Relaxed surfaces of In4Sc7Lu8HfN20 (R3m)

Miller indices refer to the conventional cell with roughly a = 6.5 Å, c = 39.9 Å. A slab's termination, or an adsorbate's site, needn't be the most stable one. Unless it was free, the lattice is the bulk crystal's, which may come from another functional.

A (01-15) slab (3 Hf, 12 In, 24 Lu, 60 N and 21 Sc atoms), relaxed in r2SCAN with the first 40 atoms held:
120
Lattice="6.5655 0 0 3.2828 16.3155 0 0 0 26.9134" pbc="T T F"
N 3.283 9.502 12.248
Lu 1.635 1.436 12.315
Lu 4.931 1.436 12.315
N 6.566 3.109 12.349
Sc 1.641 4.721 12.336
Sc 4.925 4.721 12.336
N 3.283 6.308 12.303
N 6.566 6.307 12.264
Sc 1.651 7.91 12.289
Sc 4.914 7.91 12.289
N 6.566 9.51 12.26
Lu 4.925 11.169 12.28
Lu 8.206 11.169 12.28
N 3.283 12.821 12.294
N 6.566 12.818 12.292
In 4.924 14.462 12.301
In 8.207 14.462 12.301
N 3.283 16.123 12.329
N 6.566 16.116 12.316
N 3.283 3.111 12.386
Sc 6.566 3.071 14.649
N 1.668 4.628 14.616
N 4.897 4.628 14.616
Sc 3.283 6.268 14.589
Sc 6.566 6.258 14.596
N 1.637 7.847 14.568
N 4.928 7.847 14.568
Lu 3.283 9.526 14.599
Lu 6.566 9.519 14.593
N 4.924 11.166 14.606
N 8.207 11.166 14.606
In 3.283 12.811 14.615
In 6.566 12.808 14.613
N 4.919 14.477 14.636
N 8.212 14.477 14.636
Lu 3.283 16.11 14.641
Lu 6.566 16.094 14.638
N 1.667 1.485 14.665
N 4.899 1.485 14.665
Hf 3.283 3.073 14.652
In 1.64 1.476 7.633
In 4.925 1.476 7.633
N 6.566 3.126 7.638
Lu 4.924 14.479 7.626
Lu 8.207 14.479 7.626
N 3.283 16.164 7.593
N 6.566 16.171 7.587
N 3.283 3.137 7.666
Lu 1.649 4.761 7.688
Lu 4.916 4.761 7.688
N 3.283 12.796 7.697
N 6.566 12.797 7.701
N 3.283 6.423 7.786
N 6.566 6.415 7.843
N 3.283 9.572 7.83
N 6.566 9.581 7.817
Sc 4.927 11.156 7.795
Sc 8.204 11.156 7.795
Sc 1.654 7.994 7.852
Sc 4.911 7.994 7.852
N 4.923 14.493 9.903
N 8.208 14.493 9.903
In 3.283 16.137 9.93
In 6.566 16.14 9.934
N 1.646 1.465 9.998
N 4.919 1.465 9.998
Lu 3.283 3.082 9.99
Lu 6.566 3.063 9.988
N 1.618 4.772 9.985
N 4.948 4.772 9.985
Sc 3.283 6.343 10.04
Hf 6.566 6.343 10.034
N 1.617 7.921 10.013
N 4.949 7.921 10.013
Sc 3.283 9.548 10.007
Sc 6.566 9.556 10.004
N 4.923 11.164 9.959
N 8.208 11.164 9.959
Lu 3.283 12.848 9.962
Lu 6.566 12.852 9.963
Sc 1.65 1.446 16.908
Sc 4.916 1.446 16.908
N 3.283 3.012 16.888
N 6.566 3.017 16.911
Sc 1.632 4.644 16.893
Sc 4.934 4.644 16.893
N 3.283 6.224 16.944
N 6.566 6.218 16.936
Lu 1.642 7.88 16.931
Lu 4.924 7.88 16.931
N 3.283 9.512 16.933
N 6.566 9.518 16.935
Lu 4.938 14.406 16.938
Lu 8.193 14.406 16.938
In 4.923 11.124 16.978
In 8.208 11.124 16.978
N 3.283 12.789 17.021
N 6.566 12.798 17.041
N 3.283 16.108 17.009
N 6.566 16.107 16.965
N 1.605 1.341 19.113
N 4.96 1.341 19.113
Sc 3.283 3.015 19.059
Sc 6.566 3.007 19.057
N 1.649 4.527 19.131
N 4.916 4.527 19.131
Hf 3.283 16.129 19.086
Sc 6.566 16.132 19.111
Lu 3.283 6.203 19.222
Lu 6.566 6.205 19.228
N 4.887 14.526 19.229
N 8.244 14.526 19.229
N 1.639 7.841 19.282
N 4.926 7.841 19.282
In 3.283 9.476 19.288
In 6.566 9.477 19.287
N 4.928 11.133 19.339
N 8.203 11.133 19.339
Lu 3.283 12.773 19.287
Lu 6.566 12.772 19.298
